Relaxed point defects in AlNa5O4 (Pmmn)

Each is one defect in a periodic cell, named by the atoms that it adds and removes. Nearby atoms may have rearranged, and its site needn't be the most stable one. Unless it was free, the lattice is the bulk crystal's, which may come from another functional.

One interstitial H atom (Al8HNa40O32, charge +1), loosely relaxed in r2SCAN:
81
Lattice="0 0 -10.7194 7.2185 7.0096 -5.3597 7.2185 -7.0096 -5.3597" pbc="T T T"
Na 13.995 -0.195 -20.171
O 11.063 -1.772 -18.589
Na 12.585 1.757 -17.667
Al 12.567 -1.794 -17.616
Na 10.367 -3.6 -17.369
Na 10.375 0.08 -17.397
Na 10.375 3.429 -17.399
O 12.618 -0.283 -16.641
O 9.013 0.249 -15.555
O 9.015 3.26 -15.557
O 8.961 -3.756 -15.492
Na 6.777 -3.3 -14.813
Na 11.221 -0.085 -14.807
Na 13.964 -0.073 -14.761
Na 6.785 -0.043 -14.819
Na 6.788 3.558 -14.819
Al 9.021 1.755 -14.582
Na 9.016 5.209 -14.35
Na 9.016 -1.701 -14.35
O 7.51 1.757 -13.601
O 10.533 1.75 -13.599
O 7.77 -5.255 -13.282
O 6.86 -1.694 -13.25
O 3.845 -1.733 -13.229
O 11.105 -1.739 -13.216
O 6.86 5.207 -13.249
H 8.319 -5.249 -12.471
Na 5.379 1.758 -12.478
Na 12.606 1.744 -12.448
Al 5.349 -1.706 -12.257
Al 12.62 -1.746 -12.235
Na 10.456 -3.584 -12.008
Na 3.149 0.1 -12.011
Na 7.599 0.138 -12.02
Na 10.395 0.099 -12.017
Na 7.6 3.378 -12.018
Na 10.394 3.398 -12.018
Na 7.614 -3.254 -11.889
O 5.401 -3.215 -11.279
O 5.373 -0.215 -11.274
O 12.633 -0.239 -11.259
O 5.375 3.726 -11.272
O 8.995 -3.768 -10.228
O 9.006 0.235 -10.188
O 9.004 3.263 -10.189
O 1.741 0.254 -10.133
Na 4.002 -3.419 -9.447
Na 6.74 -3.448 -9.397
Na 4.064 -0.142 -9.427
Na 6.801 -0.079 -9.438
Na 11.209 -0.106 -9.449
Na 4.065 3.648 -9.426
Na 6.798 3.569 -9.437
Al 8.996 -5.262 -9.233
Al 9.027 1.749 -9.221
Al 1.937 1.753 -9.243
Na 8.993 -1.768 -8.999
Na 8.994 5.265 -8.999
O 7.5 -5.263 -8.233
O 7.534 1.745 -8.216
O 3.385 1.752 -8.239
O 10.551 1.751 -8.24
O 3.886 -1.768 -7.857
O 6.901 -1.769 -7.875
O 6.899 5.262 -7.875
Na 5.454 1.743 -7.088
Al 5.402 -1.769 -6.876
Na 7.612 -3.604 -6.664
Na 7.632 0.066 -6.666
Na 7.629 3.424 -6.666
Na 3.237 0.073 -6.649
Na 0.395 -0.239 -6.532
O 5.412 -3.277 -5.901
O 5.407 -0.258 -5.913
O 5.406 3.752 -5.913
O 1.78 0.252 -4.866
Na 3.989 -3.404 -4.089
Na 4.012 -0.083 -4.077
Na 4.012 3.585 -4.077
O 3.271 1.754 -2.874
Na 0.396 0.089 -1.307

One interstitial H atom (Al8HNa40O32, charge -1), loosely relaxed in r2SCAN:
81
Lattice="0 0 -10.7194 7.2185 7.0096 -5.3597 7.2185 -7.0096 -5.3597" pbc="T T T"
Na 13.981 -0.115 -20.214
O 11.117 -1.704 -18.606
Al 12.638 -1.684 -17.63
Na 10.39 0.162 -17.424
Na 10.392 3.346 -17.424
Na 10.428 -3.537 -17.346
O 12.635 -0.181 -16.663
O 8.995 -3.757 -15.557
O 9.04 0.238 -15.505
O 9.041 3.268 -15.505
Na 6.763 -3.388 -14.855
Na 11.257 -0.128 -14.828
Na 14.015 -0.132 -14.83
Na 6.804 -0.067 -14.745
Na 6.806 3.579 -14.747
Al 8.896 -5.256 -14.569
Al 9.043 1.753 -14.545
Na 9.051 -1.793 -14.361
O 7.328 -5.255 -13.707
O 10.579 1.753 -13.614
O 7.548 1.756 -13.533
O 3.9 -1.799 -13.248
O 6.937 -1.796 -13.249
O 11.125 -1.787 -13.233
O 6.94 5.305 -13.247
Na 5.415 -5.257 -12.517
Al 5.42 -1.818 -12.267
Na 5.413 1.755 -12.177
Na 7.662 -3.667 -12.072
Na 10.413 0.089 -12.055
Na 10.413 3.416 -12.054
Na 3.21 0.033 -11.986
Na 7.62 0.038 -11.99
Na 7.621 3.47 -11.989
Na 10.407 -3.571 -11.949
O 5.417 -3.323 -11.305
O 5.416 -0.343 -11.297
O 12.634 -0.25 -11.333
O 5.417 3.853 -11.298
O 1.776 0.255 -10.197
O 9.057 0.258 -10.201
O 9.057 3.247 -10.199
O 9.012 -3.743 -10.148
Na 4.039 -3.375 -9.468
Na 6.796 -3.372 -9.471
Na 11.29 -0.109 -9.498
Na 4.045 0.078 -9.392
Na 6.786 0.084 -9.393
H 5.422 1.746 -9.374
Na 4.046 3.428 -9.391
Na 6.786 3.422 -9.394
Al 9 -5.258 -9.187
Al 9.15 1.752 -9.205
Na 1.833 -1.709 -9.003
Na 9.004 -1.707 -9.007
Na 9.005 5.212 -9.005
O 7.466 -5.257 -8.253
O 10.719 1.753 -8.344
O 2.984 1.753 -8.018
O 7.847 1.752 -8.012
O 3.904 -1.717 -7.873
O 6.932 -1.716 -7.878
O 6.931 5.221 -7.878
Na 5.41 1.753 -7.167
Na 5.414 -5.256 -7.126
Al 5.42 -1.727 -6.906
Al 5.421 5.233 -6.903
Na 7.634 -3.595 -6.693
Na 0.444 0.169 -6.71
Na 3.189 0.068 -6.59
Na 7.643 0.064 -6.586
Na 7.642 3.44 -6.587
O 5.416 -3.252 -5.973
O 5.416 -0.247 -5.885
O 5.415 3.751 -5.885
O 1.794 0.236 -4.788
Na 4.073 -3.396 -4.138
Na 4.029 -0.071 -4.025
Na 4.029 3.576 -4.025
O 3.277 1.753 -2.815
Na 0.415 0.09 -1.333

One interstitial H atom (Al8HNa40O32, atomic moments summing to 0.7 μB), loosely relaxed in r2SCAN:
81
Lattice="0 0 -10.7194 7.2185 7.0096 -5.3597 7.2185 -7.0096 -5.3597" pbc="T T T"
Na 14.016 -0.093 -20.171
O 11.125 -1.739 -18.593
Al 12.639 -1.732 -17.613
Na 10.414 -3.578 -17.373
Na 10.41 0.101 -17.382
Na 10.41 3.407 -17.382
O 12.635 -0.227 -16.641
O 9.025 -3.75 -15.547
O 9.026 0.244 -15.537
O 9.026 3.262 -15.537
Na 6.797 -3.41 -14.811
Na 6.802 -0.088 -14.784
Na 11.247 -0.087 -14.803
Na 14.024 -0.092 -14.805
Na 6.803 3.594 -14.784
Al 8.988 -5.256 -14.587
Al 9.023 1.753 -14.567
Na 9.03 -1.758 -14.364
O 7.484 -5.256 -13.607
O 7.515 1.753 -13.579
O 10.538 1.753 -13.592
O 3.907 -1.764 -13.234
O 6.933 -1.768 -13.232
O 11.124 -1.752 -13.225
O 6.934 5.275 -13.232
Na 5.414 -5.256 -12.47
Na 5.413 1.753 -12.406
Al 5.42 -1.771 -12.252
Na 7.64 -3.61 -12.019
Na 10.41 -3.57 -12
Na 3.196 0.075 -12.012
Na 7.633 0.079 -12.016
Na 10.41 0.091 -12.023
Na 7.633 3.428 -12.016
Na 10.41 3.415 -12.022
O 5.416 -3.276 -11.28
O 5.416 -0.268 -11.287
O 12.635 -0.237 -11.285
O 5.415 3.775 -11.287
O 9.028 -3.748 -10.177
O 1.807 0.246 -10.187
O 9.025 0.247 -10.188
O 9.025 3.258 -10.188
Na 11.256 -0.094 -9.452
Na 4.029 -3.416 -9.443
Na 6.806 -3.411 -9.445
Na 4.035 -0.075 -9.43
Na 6.796 -0.074 -9.43
Na 4.035 3.581 -9.431
Na 6.796 3.579 -9.43
H 5.426 1.753 -9.254
Al 9.02 -5.256 -9.207
Al 9.054 1.753 -9.227
Na 1.812 -1.746 -9.005
Na 9.026 -1.747 -9.006
Na 9.026 5.253 -9.006
O 7.506 -5.257 -8.232
O 3.241 1.753 -8.175
O 7.586 1.753 -8.17
O 10.561 1.753 -8.25
O 3.905 -1.752 -7.865
O 6.932 -1.75 -7.868
O 6.931 5.256 -7.868
Na 5.415 -5.256 -7.104
Na 5.413 1.753 -7.044
Al 5.42 -1.756 -6.888
Al 5.42 5.262 -6.888
Na 7.639 -3.595 -6.665
Na 0.422 0.108 -6.659
Na 3.192 0.067 -6.64
Na 7.64 0.065 -6.638
Na 7.64 3.441 -6.638
O 5.417 -3.266 -5.924
O 5.416 -0.255 -5.905
O 5.416 3.761 -5.905
O 1.809 0.244 -4.817
Na 4.037 -3.41 -4.093
Na 4.033 -0.081 -4.067
Na 4.033 3.586 -4.066
O 3.31 1.753 -2.858
Na 0.421 0.091 -1.305
